Relaxed structures from a DFT study of gaseous ZrCl3(OCH2CF3); name: trichloro(2,2,2-trifluoroethoxo)zirconium

They can include metastable forms and fragments. An ion may have rearranged or come apart. Learned potentials proposed many of the starting structures.

The neutral form of ZrCl3(OCH2CF3) (2 C, 3 Cl, 3 F, 2 H, 1 O and 1 Zr atoms, singlet), relaxed in ωB97X-D3(BJ):
12
pbc="F F F"
Zr -0.416 -1.3 1.68
Cl 0.996 -2.924 0.799
Cl -2.572 -2.15 1.944
Cl 0.407 -0.536 3.724
F 0.304 -0.471 -2.121
C 0.683 0.667 -1.521
F 1.879 0.447 -0.954
F 0.837 1.606 -2.467
C -0.343 1.13 -0.497
O -0.497 0.164 0.491
H -1.289 1.3 -1.016
H 0.011 2.068 -0.063

The cation of ZrCl3(OCH2CF3) (2 C, 3 Cl, 3 F, 2 H, 1 O and 1 Zr atoms, charge +1, doublet), relaxed in ωB97X-D3(BJ):
12
pbc="F F F"
Zr 0.231 -0.457 1.584
Cl 2.673 -0.657 1.697
Cl -1.142 -2.153 2.246
Cl 1.264 0.615 3.498
F 0.421 -1.105 -0.582
C 0.101 -0.029 -1.532
F 1.249 0.589 -1.696
F -0.272 -0.624 -2.626
C -0.971 0.811 -0.842
O -0.647 0.851 0.527
H -1.947 0.346 -1
H -0.96 1.814 -1.273

The anion of ZrCl3(OCH2CF3) (2 C, 3 Cl, 3 F, 2 H, 1 O and 1 Zr atoms, charge -1, doublet), relaxed in ωB97X-D3(BJ):
12
pbc="F F F"
Zr -1.854 -0.097 1.228
Cl -2.159 -2.005 2.707
Cl -2.842 0.779 -0.836
Cl -2.609 1.716 2.679
F 2.607 -0.381 0.232
C 1.786 0.305 -0.588
F 2.482 0.536 -1.731
F 1.566 1.501 -0.015
C 0.501 -0.446 -0.897
O -0.234 -0.685 0.234
H 0.808 -1.382 -1.384
H -0.051 0.16 -1.629

The neutral form of ZrCl2(OCH2CF3) (2 C, 2 Cl, 3 F, 2 H, 1 O and 1 Zr atoms, doublet), relaxed in ωB97X-D3(BJ):
11
pbc="F F F"
Zr 2.038 0.224 -1.198
Cl 2.351 2.548 -1.177
Cl 3.57 -1.242 -2.21
F -1.708 1.159 -0.248
C -1.351 0.397 0.798
F -0.57 1.147 1.591
F -2.462 0.085 1.484
C -0.642 -0.871 0.349
O 0.517 -0.554 -0.348
H -1.333 -1.435 -0.283
H -0.409 -1.458 1.242

The cation of ZrCl2(OCH2CF3) (2 C, 2 Cl, 3 F, 2 H, 1 O and 1 Zr atoms, charge +1, singlet), relaxed in ωB97X-D3(BJ):
11
pbc="F F F"
Zr 1.601 0.496 -0.775
Cl 1.697 2.011 -2.479
Cl 3.542 -0.569 -0.221
F -1.71 1.26 0.207
C -1.055 0.325 0.834
F 0.355 0.938 0.946
F -1.447 0.198 2.056
C -0.831 -0.964 0.045
O 0.13 -0.697 -0.942
H -1.785 -1.251 -0.405
H -0.497 -1.745 0.733

The anion of ZrCl2(OCH2CF3) (2 C, 2 Cl, 3 F, 2 H, 1 O and 1 Zr atoms, charge -1, singlet), relaxed in ωB97X-D3(BJ):
11
pbc="F F F"
Zr -0.762 0.418 -2.392
Cl 0.921 0.489 -4.106
Cl -3.116 0.782 -2.725
F 0.901 -0.501 2.785
C 0.356 0.186 1.745
F -0.893 0.52 2.113
F 1.055 1.326 1.625
C 0.392 -0.671 0.487
O -0.153 -0.025 -0.586
H 1.448 -0.93 0.325
H -0.15 -1.595 0.731
